Relaxed structures: P4/nmm LaOF(001) on Pa-3 ZnSe2(100)

5 cells of LaOF(001) on 2 of ZnSe2(100), with [2-10] along [011]; the film is strained by −2.1% and −2.1% in the plane and +1.8% along its normal. The learned potential PET-MAD placed the film on the substrate, for up to three pairs of terminations. DFT then relaxed up to 6 Å on each side of the interface, with the rest of the substrate held and the rest of the film rigid, and the same atoms of each slab alone.

The interface (40 F, 40 La, 40 O, 64 Se and 32 Zn atoms), relaxed in r2SCAN+rVV10:
216
Lattice="6.2798 6.2798 0 -6.2798 6.2798 0 0 0 61.44" pbc="T T F"
Se -0.696 0.822 6.796
Se -2.44 3.956 6.793
Se 3.84 3.956 6.793
Se -0.696 7.102 6.796
Zn -0.212 3.19 7.764
Zn -2.92 6.321 7.758
Zn 3.36 6.321 7.758
Zn -0.212 9.47 7.764
Se 2.442 2.524 8.082
Se -5.579 5.669 8.085
Se 0.701 5.669 8.085
Se 2.442 8.804 8.082
Se -0.703 2.444 10.073
Se -2.431 5.583 10.073
Se 3.848 5.583 10.073
Se -0.703 8.723 10.073
Zn 3.076 3.109 10.59
Zn -6.205 6.249 10.592
Zn 0.075 6.249 10.592
Zn 3.076 9.389 10.59
Se 0.694 3.829 11.376
Se -3.827 6.971 11.375
Se 2.453 6.971 11.375
Se 0.694 10.109 11.376
Se -0.683 0.683 13.13
Se -2.457 3.823 13.13
Se 3.823 3.823 13.13
Se -0.683 6.963 13.13
Zn 0 3.14 13.813
Zn -3.14 6.28 13.813
Zn 3.14 6.28 13.813
Zn 0 9.42 13.813
Se 2.457 2.457 14.496
Se -5.597 5.597 14.496
Se 0.683 5.597 14.496
Se 2.457 8.736 14.496
Se -0.683 2.457 16.27
Se -2.457 5.596 16.27
Se 3.823 5.596 16.27
Se -0.683 8.737 16.27
Zn 0 0 16.953
Zn -3.14 3.14 16.953
Zn 3.14 3.14 16.953
Zn 0 6.28 16.953
Se 0.683 3.823 17.636
Se -3.823 6.963 17.636
Se 2.457 6.963 17.636
Se 0.683 10.103 17.636
Se -0.683 0.683 19.409
Se -2.457 3.823 19.409
Se 3.823 3.823 19.409
Se -0.683 6.963 19.409
Zn 0 3.14 20.093
Zn -3.14 6.28 20.093
Zn 3.14 6.28 20.093
Zn 0 9.42 20.093
Se 2.457 2.457 20.776
Se -5.597 5.597 20.776
Se 0.683 5.597 20.776
Se 2.457 8.736 20.776
Se -0.683 2.457 22.549
Se -2.457 5.596 22.549
Se 3.823 5.596 22.549
Se -0.683 8.737 22.549
Zn 0 0 23.233
Zn -3.14 3.14 23.233
Zn 3.14 3.14 23.233
Zn 0 6.28 23.233
Se 0.683 3.823 23.916
Se -3.823 6.963 23.916
Se 2.457 6.963 23.916
Se 0.683 10.103 23.916
Se -2.455 3.816 25.684
Se -0.674 6.967 25.695
Se 5.577 6.963 25.668
Se -2.439 10.105 25.708
Zn 0.017 3.134 26.352
Zn -3.132 6.267 26.365
Zn 3.142 6.263 26.39
Zn -0.025 9.392 26.431
Se -3.807 8.719 27.043
Se 2.459 8.721 27.042
Se 0.667 11.869 27.012
Se 0.692 5.597 27.055
Se -0.641 2.463 28.797
Se -2.441 5.587 28.805
Se 3.802 5.592 28.926
Se -0.659 8.739 28.98
Zn -0.011 0.059 29.384
Zn -3.068 3.153 29.425
Zn -0.033 6.266 29.498
Zn -3.15 9.39 29.482
Se 0.772 10.285 30.102
Se 0.757 3.808 30.153
Se -3.86 6.9 30.159
Se 2.421 7.015 30.233
F -2.268 3.294 31.386
F 5.788 6.7 31.429
F -0.858 6.243 31.463
F -2.765 9.679 31.55
F -0.083 8.635 32.477
La -0.283 2.409 32.924
La -1.365 11.154 32.949
La -2.464 7.548 32.951
La 2.277 9.909 33.036
La 1.001 6.292 33.051
O 1.729 1.833 34.086
O -3.282 5.573 34.128
O 2.989 5.556 34.142
O 0.416 4.324 34.167
O -2.076 3.027 34.271
O 5.49 6.831 34.251
O 0.472 10.658 34.317
O -0.793 6.814 34.423
O 1.76 8.066 34.364
O -2.04 9.365 34.366
La 2.319 3.691 35.466
La -1.451 4.918 35.545
La -5.144 6.263 35.475
La 3.632 7.404 35.562
La -0.157 8.743 35.607
F 1.725 1.805 37.207
F -2.043 3.061 37.207
F 0.469 4.316 37.204
F -3.299 5.572 37.204
F 2.981 5.573 37.207
F -0.787 6.829 37.207
F 5.493 6.828 37.204
F 1.725 8.084 37.204
F -2.043 9.34 37.204
F 0.469 10.597 37.207
La -0.159 2.432 38.871
La 4.865 4.944 38.871
La 1.097 6.2 38.871
La -2.671 7.456 38.871
La 2.353 9.968 38.871
O 1.726 1.805 40.155
O -2.042 3.061 40.155
O 0.469 4.316 40.157
O -3.299 5.572 40.157
O 2.982 5.573 40.155
O -0.786 6.829 40.155
O 5.493 6.828 40.157
O 1.725 8.084 40.157
O -2.043 9.34 40.157
O 0.47 10.597 40.155
La 2.353 3.688 41.441
La -1.415 4.945 41.441
La -5.183 6.201 41.441
La 3.609 7.456 41.441
La -0.159 8.712 41.441
F 1.725 1.805 43.108
F -2.043 3.061 43.108
F 0.469 4.316 43.106
F -3.299 5.572 43.106
F 2.981 5.573 43.108
F -0.787 6.829 43.108
F 5.493 6.828 43.106
F 1.725 8.084 43.106
F -2.043 9.34 43.106
F 0.469 10.597 43.108
La -0.159 2.432 44.773
La 4.865 4.944 44.773
La 1.097 6.2 44.773
La -2.671 7.456 44.773
La 2.353 9.968 44.773
O 1.726 1.805 46.057
O -2.042 3.061 46.057
O 0.469 4.316 46.058
O -3.299 5.572 46.058
O 2.982 5.573 46.057
O -0.786 6.829 46.057
O 5.493 6.828 46.058
O 1.725 8.084 46.058
O -2.043 9.34 46.058
O 0.47 10.597 46.057
La 2.353 3.688 47.343
La -1.415 4.945 47.343
La -5.183 6.201 47.343
La 3.609 7.456 47.343
La -0.159 8.712 47.343
F 1.725 1.805 49.01
F -2.043 3.061 49.01
F 0.469 4.316 49.008
F -3.299 5.572 49.008
F 2.981 5.573 49.01
F -0.787 6.829 49.01
F 5.493 6.828 49.008
F 1.725 8.084 49.008
F -2.043 9.34 49.008
F 0.469 10.597 49.01
La -0.162 2.431 50.688
La 4.862 4.943 50.688
La 1.094 6.199 50.688
La -2.674 7.455 50.688
La 2.35 9.967 50.688
O 0.472 4.317 51.867
O -3.296 5.573 51.867
O 5.496 6.829 51.867
O 1.728 8.085 51.867
O -2.04 9.341 51.867
O 1.728 1.806 52.081
O -2.04 3.062 52.081
O 2.984 5.574 52.081
O -0.784 6.83 52.081
O 0.472 10.598 52.081
La 2.351 3.689 53.28
La -1.417 4.944 53.28
La -5.185 6.201 53.28
La 3.607 7.457 53.28
La -0.161 8.712 53.28
F 0.465 4.304 54.66
F -3.303 5.561 54.66
F 5.489 6.817 54.66
F 1.721 8.072 54.66
F -2.047 9.328 54.66

The strained slab of P4/nmm LaOF(001) alone (40 F, 40 La and 40 O atoms), relaxed in r2SCAN+rVV10:
120
Lattice="6.2798 6.2798 0 -6.2798 6.2798 0 0 0 36" pbc="T T F"
F 3.358 3.359 6.544
F -1.117 5.888 6.549
F -6.033 6.354 6.617
F 3.747 8.221 6.631
F 0.134 8.781 6.944
La -0.291 2.252 7.763
La 0.98 6.292 7.785
La -2.53 7.524 7.751
La 2.325 9.853 7.815
La -1.353 11.109 7.761
O 1.72 1.792 8.947
O 0.425 4.304 8.897
O 2.966 5.545 8.92
O -3.269 5.555 8.938
O -2.056 3.024 9.117
O 5.472 6.793 9.13
O 1.74 8.055 9.129
O 0.499 10.592 9.113
O -0.76 6.844 9.161
O -2.015 9.318 9.162
La 2.313 3.684 10.243
La -1.421 4.914 10.313
La -5.133 6.202 10.305
La 3.606 7.39 10.37
La -0.147 8.723 10.428
F 1.733 1.788 12.006
F -2.035 3.044 12.006
F 0.477 4.3 12.003
F -3.291 5.556 12.003
F 2.989 5.556 12.006
F -0.779 6.812 12.006
F 5.501 6.811 12.003
F 1.733 8.067 12.003
F -2.035 9.323 12.003
F 0.477 10.58 12.006
La -0.151 2.415 13.67
La 4.873 4.927 13.67
La 1.105 6.183 13.67
La -2.663 7.439 13.67
La 2.361 9.951 13.67
O 1.734 1.789 14.955
O -2.034 3.045 14.955
O 0.477 4.3 14.956
O -3.291 5.555 14.956
O 2.99 5.556 14.955
O -0.778 6.812 14.955
O 5.501 6.811 14.956
O 1.733 8.067 14.956
O -2.035 9.323 14.956
O 0.478 10.58 14.955
La 2.361 3.672 16.24
La -1.407 4.928 16.24
La -5.175 6.184 16.24
La 3.617 7.44 16.24
La -0.151 8.696 16.24
F 1.733 1.788 17.908
F -2.035 3.044 17.908
F 0.477 4.3 17.905
F -3.291 5.556 17.905
F 2.989 5.556 17.908
F -0.779 6.812 17.908
F 5.501 6.811 17.905
F 1.733 8.067 17.905
F -2.035 9.323 17.905
F 0.477 10.58 17.908
La -0.151 2.415 19.572
La 4.873 4.927 19.572
La 1.105 6.183 19.572
La -2.663 7.439 19.572
La 2.361 9.951 19.572
O 1.734 1.789 20.857
O -2.034 3.045 20.857
O 0.477 4.3 20.858
O -3.291 5.555 20.858
O 2.99 5.556 20.857
O -0.778 6.812 20.857
O 5.501 6.811 20.858
O 1.733 8.067 20.858
O -2.035 9.323 20.858
O 0.478 10.58 20.857
La 2.361 3.672 22.142
La -1.407 4.928 22.142
La -5.175 6.184 22.142
La 3.617 7.44 22.142
La -0.151 8.696 22.142
F 1.733 1.788 23.81
F -2.035 3.044 23.81
F 0.477 4.3 23.807
F -3.291 5.556 23.807
F 2.989 5.556 23.81
F -0.779 6.812 23.81
F 5.501 6.811 23.807
F 1.733 8.067 23.807
F -2.035 9.323 23.807
F 0.477 10.58 23.81
La -0.154 2.414 25.487
La 4.869 4.926 25.487
La 1.102 6.182 25.487
La -2.666 7.438 25.487
La 2.357 9.95 25.487
O 0.48 4.3 26.667
O -3.288 5.556 26.667
O 5.503 6.812 26.667
O 1.736 8.068 26.667
O -2.032 9.324 26.667
O 1.736 1.789 26.88
O -2.032 3.045 26.88
O 2.992 5.557 26.88
O -0.776 6.813 26.88
O 0.48 10.581 26.88
La 2.359 3.672 28.079
La -1.409 4.928 28.079
La -5.177 6.184 28.079
La 3.615 7.44 28.079
La -0.153 8.696 28.079
F 0.473 4.288 29.459
F -3.295 5.544 29.459
F 5.497 6.8 29.459
F 1.729 8.056 29.459
F -2.039 9.312 29.459
